Relaxed structures from a DFT study of SiH3SiH2 adsorbed on Mo(111)

They can include metastable forms and reference structures, such as a clean host or a free molecule. Learned potentials proposed many of the starting structures, and made any amorphous part.

A slab (H5Mo84Si2), relaxed in rev-vdW-DF2 with the first 42 atoms held:
91
Lattice="11.7814 0 0 -5.8907 10.203 0 0 0 27.5" pbc="T T F"
Mo 9.257 0.486 6
Mo 1.683 1.943 6
Mo 5.891 3.401 6
Mo -1.683 4.859 6
Mo 2.525 6.316 6
Mo 6.732 7.774 6
Mo -0.841 9.231 6
Mo 6.732 0.972 6.909
Mo -0.841 2.429 6.909
Mo 3.366 3.887 6.909
Mo 7.574 5.344 6.909
Mo 0 6.802 6.909
Mo 4.208 8.26 6.909
Mo -3.366 9.717 6.909
Mo 0 0 7.818
Mo 4.208 1.458 7.818
Mo 8.415 2.915 7.818
Mo 0.842 4.373 7.818
Mo 5.049 5.83 7.818
Mo -2.525 7.288 7.818
Mo 1.683 8.745 7.818
Mo 9.257 0.486 8.727
Mo 1.683 1.943 8.727
Mo 5.891 3.401 8.727
Mo -1.683 4.859 8.727
Mo 2.525 6.316 8.727
Mo 6.732 7.774 8.727
Mo -0.841 9.231 8.727
Mo 6.732 0.972 9.636
Mo -0.841 2.429 9.636
Mo 3.366 3.887 9.636
Mo 7.574 5.344 9.636
Mo 0 6.802 9.636
Mo 4.208 8.26 9.636
Mo -3.366 9.717 9.636
Mo 0 0 10.545
Mo 4.208 1.458 10.545
Mo 8.415 2.915 10.545
Mo 0.842 4.373 10.545
Mo 5.049 5.83 10.545
Mo -2.525 7.288 10.545
Mo 1.683 8.745 10.545
Mo -1.682 4.855 11.445
Mo 9.256 0.483 11.47
Mo 1.685 1.94 11.473
Mo 5.885 3.404 11.469
Mo 2.528 6.316 11.468
Mo 6.727 7.775 11.466
Mo -0.837 9.237 11.464
Mo 6.732 0.965 12.4
Mo -0.84 2.421 12.399
Mo 3.369 3.885 12.404
Mo 7.568 5.341 12.393
Mo 0.001 6.799 12.391
Mo 4.204 8.253 12.403
Mo -3.37 9.713 12.407
Mo -2.53 7.285 13.231
Mo 11.777 0.005 13.298
Mo 4.205 1.455 13.297
Mo 8.409 2.917 13.269
Mo 0.838 4.373 13.273
Mo 5.056 5.824 13.303
Mo 1.669 8.733 13.3
Mo -1.685 4.854 14.158
Mo 9.232 0.48 14.285
Mo 1.688 1.954 14.292
Mo 5.913 3.384 14.296
Mo 2.522 6.291 14.29
Mo 6.732 7.783 14.269
Mo -0.864 9.221 14.266
Mo 6.722 0.957 15.028
Mo -0.844 2.405 15.034
Mo 3.37 3.882 15.031
Mo -0.011 6.807 15.049
Mo 4.203 8.254 15.021
Mo -3.372 9.71 15.034
Mo 7.567 5.357 15.055
Mo 4.206 1.455 15.748
Mo 11.76 -0.001 15.751
Mo 8.423 2.911 15.811
Mo 0.82 4.368 15.81
Mo 5.04 5.825 15.757
Mo -2.521 7.244 15.818
Mo 1.671 8.735 15.755
Si -1.699 4.852 16.662
H 9.201 3.672 17.411
H -0.272 4.492 17.407
H -2.841 7.855 17.72
Si -2.315 6.492 18.348
H -3.451 6.015 19.193
H -1.17 6.895 19.22

A slab (H5Mo84Si2), relaxed in rev-vdW-DF2 with the first 42 atoms held:
91
Lattice="11.7814 0 0 -5.8907 10.203 0 0 0 27.5" pbc="T T F"
Mo 9.257 0.486 6
Mo 1.683 1.943 6
Mo 5.891 3.401 6
Mo -1.683 4.859 6
Mo 2.525 6.316 6
Mo 6.732 7.774 6
Mo -0.841 9.231 6
Mo 6.732 0.972 6.909
Mo -0.841 2.429 6.909
Mo 3.366 3.887 6.909
Mo 7.574 5.344 6.909
Mo 0 6.802 6.909
Mo 4.208 8.26 6.909
Mo -3.366 9.717 6.909
Mo 0 0 7.818
Mo 4.208 1.458 7.818
Mo 8.415 2.915 7.818
Mo 0.842 4.373 7.818
Mo 5.049 5.83 7.818
Mo -2.525 7.288 7.818
Mo 1.683 8.745 7.818
Mo 9.257 0.486 8.727
Mo 1.683 1.943 8.727
Mo 5.891 3.401 8.727
Mo -1.683 4.859 8.727
Mo 2.525 6.316 8.727
Mo 6.732 7.774 8.727
Mo -0.841 9.231 8.727
Mo 6.732 0.972 9.636
Mo -0.841 2.429 9.636
Mo 3.366 3.887 9.636
Mo 7.574 5.344 9.636
Mo 0 6.802 9.636
Mo 4.208 8.26 9.636
Mo -3.366 9.717 9.636
Mo 0 0 10.545
Mo 4.208 1.458 10.545
Mo 8.415 2.915 10.545
Mo 0.842 4.373 10.545
Mo 5.049 5.83 10.545
Mo -2.525 7.288 10.545
Mo 1.683 8.745 10.545
Mo 9.255 0.486 11.468
Mo 1.687 1.94 11.462
Mo 5.891 3.402 11.466
Mo -1.686 4.863 11.464
Mo 2.528 6.319 11.466
Mo 6.733 7.773 11.467
Mo -0.843 9.233 11.469
Mo -0.838 2.431 12.329
Mo 6.73 0.973 12.397
Mo 3.361 3.884 12.395
Mo 7.569 5.333 12.402
Mo 0 6.796 12.398
Mo 4.213 8.259 12.396
Mo -3.373 9.709 12.403
Mo -0.008 0.015 13.294
Mo 4.205 1.452 13.298
Mo 8.428 2.913 13.295
Mo 0.833 4.366 13.264
Mo 5.045 5.83 13.295
Mo -2.533 7.287 13.299
Mo 1.676 8.743 13.295
Mo 9.248 0.483 14.227
Mo 1.684 1.932 14.248
Mo 5.889 3.401 14.286
Mo -1.7 4.861 14.253
Mo 2.511 6.305 14.284
Mo 6.728 7.778 14.286
Mo -0.85 9.23 14.292
Mo 6.74 0.975 15.033
Mo -0.824 2.451 14.978
Mo 3.34 3.88 15.025
Mo 7.568 5.325 15.035
Mo -0.006 6.778 15.029
Mo 4.205 8.27 15.027
Mo -3.392 9.716 15.04
Mo 4.198 1.458 15.747
Mo 5.041 5.823 15.743
Mo -2.537 7.286 15.748
Mo 1.67 8.726 15.741
Mo 8.348 2.879 15.827
Mo 0.868 4.41 15.799
Mo 5.855 10.145 15.826
Si 10.434 1.865 17.285
H 10.755 0.343 17.61
H 8.877 1.952 17.604
H 0.67 4.202 17.873
Si -0.166 3.243 18.756
H 0.868 2.573 19.603
H -0.987 4.173 19.591

A slab (H5Mo84Si2), relaxed in rev-vdW-DF2 with the first 42 atoms held:
91
Lattice="11.7814 0 0 -5.8907 10.203 0 0 0 27.5" pbc="T T F"
Mo 9.257 0.486 6
Mo 1.683 1.943 6
Mo 5.891 3.401 6
Mo -1.683 4.859 6
Mo 2.525 6.316 6
Mo 6.732 7.774 6
Mo -0.841 9.231 6
Mo 6.732 0.972 6.909
Mo -0.841 2.429 6.909
Mo 3.366 3.887 6.909
Mo 7.574 5.344 6.909
Mo 0 6.802 6.909
Mo 4.208 8.26 6.909
Mo -3.366 9.717 6.909
Mo 0 0 7.818
Mo 4.208 1.458 7.818
Mo 8.415 2.915 7.818
Mo 0.842 4.373 7.818
Mo 5.049 5.83 7.818
Mo -2.525 7.288 7.818
Mo 1.683 8.745 7.818
Mo 9.257 0.486 8.727
Mo 1.683 1.943 8.727
Mo 5.891 3.401 8.727
Mo -1.683 4.859 8.727
Mo 2.525 6.316 8.727
Mo 6.732 7.774 8.727
Mo -0.841 9.231 8.727
Mo 6.732 0.972 9.636
Mo -0.841 2.429 9.636
Mo 3.366 3.887 9.636
Mo 7.574 5.344 9.636
Mo 0 6.802 9.636
Mo 4.208 8.26 9.636
Mo -3.366 9.717 9.636
Mo 0 0 10.545
Mo 4.208 1.458 10.545
Mo 8.415 2.915 10.545
Mo 0.842 4.373 10.545
Mo 5.049 5.83 10.545
Mo -2.525 7.288 10.545
Mo 1.683 8.745 10.545
Mo -1.687 4.857 11.438
Mo 9.258 0.481 11.469
Mo 1.682 1.941 11.472
Mo 5.885 3.404 11.469
Mo 2.529 6.316 11.467
Mo 6.732 7.776 11.475
Mo -0.842 9.231 11.468
Mo -0.002 6.789 12.341
Mo 6.733 0.959 12.387
Mo -0.841 2.426 12.396
Mo 3.368 3.886 12.398
Mo 7.571 5.345 12.399
Mo 4.204 8.258 12.403
Mo -3.374 9.713 12.402
Mo 11.777 0.004 13.31
Mo 4.207 1.463 13.301
Mo 8.397 2.907 13.274
Mo 0.839 4.38 13.284
Mo 5.059 5.832 13.316
Mo -2.514 7.281 13.288
Mo 1.668 8.726 13.296
Mo -1.703 4.844 14.119
Mo -0.864 9.225 14.189
Mo 9.233 0.481 14.259
Mo 1.678 1.96 14.27
Mo 5.906 3.384 14.261
Mo 2.533 6.312 14.252
Mo 6.752 7.774 14.278
Mo 6.722 0.951 15.029
Mo -0.846 2.416 15.044
Mo 3.367 3.89 15.028
Mo 0.025 6.775 15.048
Mo 4.196 8.265 15.029
Mo -3.374 9.741 15.036
Mo 7.547 5.343 15.072
Mo 11.747 -0.001 15.763
Mo 4.193 1.475 15.752
Mo 8.433 2.895 15.823
Mo 0.806 4.357 15.825
Mo 5.038 5.833 15.774
Mo 1.644 8.778 15.835
Mo -2.503 7.268 15.86
Si -1.78 4.91 16.619
Si -0.354 7.778 17.311
H -1.858 8.402 17.328
H 9.247 3.64 17.393
H -0.373 4.582 17.395
H 0.442 9.191 17.369
H -0.163 7.285 18.714
